Relaxed structures from a DFT study of gaseous Cu(acac)(CNMe); name: (acetylacetonato)(methyl isocyanide)copper

They can include metastable forms and fragments. An ion may have rearranged or come apart. Learned potentials proposed many of the starting structures.

The neutral form of Cu(acac)(CNMe) (7 C, 1 Cu, 10 H, 1 N and 2 O atoms, singlet), relaxed in ωB97X-D3(BJ):
21
pbc="F F F"
Cu 0.882 -0.262 -0.315
C -2.42 2.303 -1.123
C -1.554 1.26 -0.444
O -0.433 1.047 -0.995
C -2.048 0.625 0.715
C -1.375 -0.362 1.464
C -2.063 -0.937 2.687
O -0.226 -0.836 1.218
H -2.603 1.991 -2.163
H -1.868 3.254 -1.162
H -3.381 2.458 -0.615
H -3.038 0.925 1.062
H -1.426 -0.763 3.568
H -3.056 -0.502 2.864
H -2.157 -2.027 2.564
C 2.558 -0.775 -0.897
N 3.611 -1.099 -1.261
C 4.9 -1.497 -1.705
H 4.797 -2.191 -2.551
H 5.434 -1.998 -0.885
H 5.467 -0.613 -2.026

The cation of Cu(acac)(CNMe) (7 C, 1 Cu, 10 H, 1 N and 2 O atoms, charge +1, doublet), relaxed in ωB97X-D3(BJ):
21
pbc="F F F"
Cu 0.8 -0.732 0.31
C -1.804 2.092 -1.239
C -1.263 1.024 -0.331
O -0.095 0.595 -0.654
C -2.016 0.572 0.765
C -1.591 -0.417 1.658
C -2.45 -0.848 2.809
O -0.457 -1.025 1.571
H -1.849 1.698 -2.266
H -1.107 2.944 -1.244
H -2.8 2.431 -0.93
H -2.994 1.021 0.93
H -1.901 -0.679 3.748
H -3.403 -0.306 2.836
H -2.64 -1.93 2.73
C 2.499 -0.933 -0.678
N 3.469 -1.011 -1.284
C 4.678 -1.106 -2.043
H 4.508 -1.785 -2.889
H 5.471 -1.499 -1.393
H 4.943 -0.104 -2.405

The anion of Cu(acac)(CNMe) (7 C, 1 Cu, 10 H, 1 N and 2 O atoms, charge -1, doublet), relaxed in ωB97X-D3(BJ):
21
pbc="F F F"
Cu 0.988 -0.748 -0.173
C -0.228 3.167 1.398
C -0.334 1.712 0.95
O 0.726 1.196 0.522
C -1.596 1.077 1.055
C -1.853 -0.266 0.686
C -3.272 -0.797 0.865
O -1.022 -1.082 0.218
H 0.127 3.775 0.551
H 0.529 3.24 2.195
H -1.182 3.575 1.764
H -2.429 1.663 1.451
H -3.242 -1.67 1.536
H -3.964 -0.046 1.275
H -3.647 -1.145 -0.11
C 2.425 -1.756 -0.767
N 3.35 -2.384 -1.296
C 3.598 -2.373 -2.746
H 3.549 -3.404 -3.139
H 4.615 -1.99 -2.946
H 2.863 -1.744 -3.288
